Relaxed surfaces of Ba2GeTiO6 (Fm-3m)

Miller indices refer to the conventional cell with roughly a = 7.9 Å. A slab's termination, or an adsorbate's site, needn't be the most stable one. Unless it was free, the lattice is the bulk crystal's, which may come from another functional.

A (211) slab (14 Ba, 7 Ge, 42 O and 7 Ti atoms), relaxed in r2SCAN:
70
Lattice="5.5868 0 0 0 13.6847 0 0 0 27.1115" pbc="T T F"
O 2.875 1.481 7.61
O 2.874 8.362 7.561
Ba 2.874 5.901 8.441
Ba 2.874 12.695 8.457
O 0.078 5.805 8.839
O 0.081 12.637 8.8
Ti 2.873 2.442 9.032
Ge 2.874 9.274 8.977
O 1.505 10.312 9.429
O 4.243 10.312 9.428
O 1.424 3.484 9.486
O 4.321 3.484 9.487
Ge 0.08 4.677 10.217
Ti 0.081 11.552 10.168
O 2.872 1.087 10.32
Ba 0.079 1.186 10.34
Ba 0.08 8.002 10.294
O 2.873 7.994 10.274
O 1.489 5.692 11.133
O 4.256 5.693 11.133
O 1.516 12.587 11.105
O 4.23 12.586 11.103
O 0.079 3.426 11.935
Ti 2.874 6.822 11.946
Ge 2.874 13.653 11.933
Ba 2.874 3.485 12.014
O 0.08 10.195 12.042
Ba 2.874 10.294 11.997
O 1.498 1.13 12.693
O 4.244 1.129 12.691
O 1.483 7.974 12.718
O 4.262 7.973 12.718
Ba 0.08 12.52 13.548
O 2.872 12.573 13.501
Ti 0.083 2.281 13.556
Ba 0.08 5.726 13.564
O 2.872 5.673 13.611
Ge 0.082 9.123 13.556
O 1.498 3.431 14.419
O 4.244 3.433 14.42
O 1.483 10.273 14.393
O 4.262 10.274 14.394
Ba 2.874 1.077 15.097
Ba 2.874 7.953 15.114
O 0.08 8.051 15.069
O 0.079 1.135 15.177
Ge 2.874 4.594 15.179
Ti 2.874 11.425 15.165
O 1.516 5.659 16.007
O 4.23 5.66 16.008
O 1.489 12.554 15.978
O 4.256 12.554 15.978
Ba 0.079 3.375 16.772
O 2.872 3.474 16.792
Ba 0.08 10.244 16.817
O 2.873 10.252 16.837
Ti 0.081 6.694 16.944
Ge 0.08 13.57 16.894
O 1.424 1.077 17.626
O 4.321 1.077 17.625
O 1.505 7.934 17.683
O 4.243 7.935 17.683
Ti 2.873 2.12 18.079
Ge 2.874 8.972 18.134
O 0.081 5.61 18.311
O 0.078 12.442 18.272
Ba 2.874 5.551 18.654
Ba 2.874 12.345 18.67
O 2.875 3.08 19.502
O 2.874 9.884 19.551

A (211) slab (14 Ba, 7 Ge, 42 O and 7 Ti atoms), relaxed in r2SCAN with the first 26 atoms held:
70
Lattice="5.5868 0 0 0 13.6847 0 0 0 28.7465" pbc="T T F"
O 2.793 3.437 12.738
Ge 0 0 12.76
Ba 0 3.421 12.76
Ti 0 6.842 12.76
O 2.793 10.248 12.783
Ba 0 10.264 12.76
O 1.377 1.125 13.556
O 4.209 1.125 13.556
O 1.416 7.998 13.578
O 4.171 7.998 13.578
Ti 2.793 2.281 14.373
O 0 5.686 14.395
Ba 2.793 5.702 14.373
Ge 2.793 9.123 14.373
Ba 2.793 12.544 14.373
O 0 12.56 14.351
O 1.377 3.437 15.191
O 4.209 3.437 15.191
O 1.416 10.248 15.169
O 4.171 10.248 15.169
Ba 0 1.14 15.986
O 2.793 1.125 16.008
Ge 0 4.562 15.986
Ba 0 7.983 15.986
O 2.793 7.998 15.964
Ti 0 11.404 15.986
O 0 4.043 7.936
O 0.743 1.286 8.425
O 4.844 1.286 8.425
Ti 0 2.883 9.17
Ba 0 5.933 9.445
Ba 0 12.705 9.447
Ge 0 9.297 9.629
O 2.793 12.602 9.646
O 1.467 3.697 10.272
O 4.12 3.697 10.272
O 1.363 10.278 10.311
O 4.224 10.278 10.311
Ba 2.793 1.189 10.924
Ti 2.793 11.563 11.048
O 0 7.974 11.172
Ba 2.793 8.166 11.222
O 0 1.076 11.264
Ge 2.793 4.48 11.273
O 1.468 5.763 11.793
O 4.119 5.763 11.793
O 1.376 12.549 11.998
O 4.211 12.549 11.998
O 1.376 5.697 16.749
O 4.211 5.697 16.749
O 1.468 12.484 16.953
O 4.119 12.484 16.953
Ge 2.793 0.081 17.474
O 0 3.485 17.482
Ba 2.793 10.08 17.525
O 0 10.272 17.574
Ti 2.793 6.684 17.699
Ba 2.793 3.373 17.823
O 1.363 7.969 18.435
O 4.224 7.969 18.435
O 1.467 0.864 18.475
O 4.12 0.864 18.475
O 2.793 5.645 19.1
Ge 0 8.949 19.117
Ba 0 5.541 19.299
Ba 0 12.313 19.302
Ti 0 1.678 19.576
O 0.743 3.275 20.321
O 4.844 3.275 20.321
O 0 0.519 20.811

A (210) slab (12 Ba, 6 Ge, 36 O and 6 Ti atoms), relaxed in r2SCAN:
60
Lattice="7.9009 0 0 -3.9504 8.8335 0 0 0 26.4002" pbc="T T F"
O 0.359 4.141 7.83
O 3.043 5.475 7.766
Ba 2.144 8.001 7.866
O -1.958 5.313 8.728
O 4.081 0.915 8.756
O -0.088 0.832 8.908
Ge -0.189 5.298 8.934
Ba 1.91 2.561 9.15
Ti 4.155 5.535 9.061
O 0.283 6.934 9.346
Ba 6.022 2.61 9.557
O 3.877 7.159 9.797
Ti 3.949 0.188 10.361
O 3.809 4.323 10.443
Ge 0.084 0.062 10.536
O 1.992 -0.001 10.551
O 0.019 4.475 10.553
O 1.928 8.827 10.578
O 3.928 1.824 11.338
O 0.016 1.776 11.409
Ba 1.913 6.25 11.518
Ba -1.904 6.275 11.573
Ge 3.951 3.536 12.24
O 5.888 3.556 12.165
Ti 0.06 3.457 12.306
O 1.954 3.543 12.265
O 3.977 8.016 12.321
O -0.007 7.872 12.488
O 3.956 5.306 13.064
Ba 2.045 0.884 13.214
Ba 5.856 0.882 13.186
O -0.005 5.294 13.336
O 3.957 2.728 13.912
O -0.026 2.584 14.079
O 1.996 7.057 14.135
Ti 3.891 7.143 14.094
O -1.938 7.044 14.235
Ge -0.001 7.064 14.16
Ba 5.854 4.325 14.827
Ba 2.037 4.35 14.882
O 3.935 8.824 14.991
O 0.023 8.776 15.062
O 2.023 1.773 15.822
O 5.909 1.767 15.849
O 3.931 6.125 15.847
Ge -0.084 1.704 15.864
Ti 3.952 1.579 16.04
O 0.141 6.277 15.957
O 0.073 3.441 16.603
Ba -2.072 7.99 16.843
O 3.667 3.666 17.054
Ti -0.205 5.065 17.34
Ba 2.041 8.039 17.25
O 0.088 0.934 17.493
Ge 4.139 5.302 17.466
O 3.82 0.851 17.644
O -1.992 5.287 17.672
Ba 1.807 2.599 18.535
O 0.908 5.125 18.634
O 3.591 6.459 18.57

A (311) slab (20 Ba, 10 Ge, 60 O and 10 Ti atoms), relaxed in r2SCAN with the first 38 atoms held:
100
Lattice="9.6766 0 0 3.2255 10.6979 0 0 0 27.711" pbc="T T F"
O 1.591 0.959 12.061
Ba 6.451 0.973 12.069
O 2.408 3.67 12.061
O 7.246 3.65 12.093
O 3.203 6.308 12.061
Ba 8.064 6.321 12.069
O 4.021 9.019 12.061
O 8.859 8.999 12.093
Ti 3.226 1.945 12.664
Ti 4.838 7.294 12.664
O 8.881 0.24 13.235
O 10.494 5.589 13.235
O 4.043 0.22 13.268
O 4.86 2.931 13.268
Ba 9.677 2.918 13.26
O 5.656 5.569 13.268
O 6.473 8.28 13.268
Ba 11.289 8.267 13.26
Ge 6.451 3.89 13.856
Ge 8.064 9.239 13.856
O 7.246 2.212 14.443
O 8.042 4.849 14.443
O 8.859 7.561 14.443
O 9.654 10.198 14.443
O 2.408 2.192 14.476
Ba 3.226 4.863 14.451
O 4.021 7.54 14.476
Ba 4.838 10.212 14.451
Ti 8.064 0.486 15.047
Ti 9.677 5.835 15.047
Ba 4.838 1.459 15.642
O 5.656 4.13 15.618
Ba 6.451 6.808 15.642
O 7.269 9.479 15.618
O 9.699 1.472 15.65
O 10.494 4.11 15.65
O 11.312 6.821 15.65
O 12.107 9.459 15.65
O 2.373 5.132 6.98
Ti 3.585 4.911 8.157
Ba 9.83 5.869 8.326
O 5.029 6.247 8.278
Ba 8.067 0.477 8.417
O 3.584 0.658 8.445
O 4.192 3.24 8.509
O 8.978 3.068 8.557
O 10.588 8.5 8.621
O 7.743 7.682 9.129
Ge 4.836 1.548 9.207
Ge 6.46 6.541 9.28
O 6.458 2.249 9.505
Ba 1.687 2.275 9.473
O 7.263 5.022 9.616
O 2.53 5.177 9.682
Ba 3.23 7.913 9.683
O 8.983 10.454 9.697
O 3.898 10.481 9.757
Ti 8.231 3.342 10.131
Ti 9.809 8.879 10.199
Ba 6.484 9.755 10.643
O 9.772 4.375 10.8
O 10.497 6.941 10.835
O 5.633 7.036 10.817
O 4.065 1.747 10.901
O 8.857 1.669 10.882
O 11.313 9.734 10.922
Ba 4.908 4.304 10.997
Ge 0.033 0.029 11.46
Ge 11.284 5.353 11.477
Ge 1.618 2.427 16.234
Ge 3.192 7.751 16.251
Ba 7.994 3.477 16.714
O 8.837 6.033 16.81
O 4.045 6.112 16.829
O 4.815 8.745 16.789
O 7.27 0.744 16.894
O 2.405 0.84 16.876
O 3.13 3.405 16.911
Ba 9.644 8.723 17.068
Ti 6.319 9.599 17.512
Ti 4.671 4.438 17.58
O 10.372 2.603 18.029
O 2.553 7.997 17.954
O 7.144 8.024 18.014
Ba 3.221 10.565 18.028
O 5.639 2.758 18.095
O 6.444 5.531 18.206
Ba 11.215 5.505 18.238
Ge 6.442 1.24 18.431
Ge 8.066 6.232 18.504
O 5.159 0.098 18.582
O 5.54 9.978 19.09
O 8.71 4.54 19.202
O 3.924 4.713 19.154
O 9.318 7.122 19.266
Ba 4.835 7.303 19.294
O 7.873 1.533 19.433
Ba 3.072 1.911 19.385
Ti 9.317 2.869 19.554
O 0.853 2.648 20.731

A (110) slab (8 Ba, 4 Ge, 24 O and 4 Ti atoms), relaxed in r2SCAN:
40
Lattice="5.5868 0 0 0 7.9009 0 0 0 27.012" pbc="T T F"
O 1.415 0 7.981
O 4.172 0 7.981
Ti 2.793 0 9.002
O 2.793 2.337 8.967
O 2.793 5.564 8.967
Ba 0 1.865 9.051
Ba 0 6.036 9.051
Ge 2.793 3.95 9.645
O 1.358 0 10.737
O 4.229 0 10.737
O 1.346 3.95 10.665
O 4.241 3.95 10.665
Ge 0 0 12.001
Ba 2.793 1.914 12.103
O 0 1.95 12.121
O 0 5.95 12.121
Ba 2.793 5.986 12.103
Ti 0 3.95 12.196
O 1.383 0 13.522
O 4.204 0 13.522
O 1.41 3.95 13.489
O 4.177 3.95 13.489
Ti 2.793 0 14.816
Ba 0 2.036 14.909
O 2.793 2 14.891
Ba 0 5.865 14.909
O 2.793 5.901 14.891
Ge 2.793 3.95 15.011
O 1.447 0 16.347
O 4.14 0 16.347
O 1.435 3.95 16.275
O 4.151 3.95 16.275
Ge 0 0 17.367
O 0 1.613 18.045
Ba 2.793 2.085 17.961
Ti 0 3.95 18.01
Ba 2.793 5.816 17.961
O 0 6.288 18.045
O 1.379 3.95 19.031
O 4.208 3.95 19.031
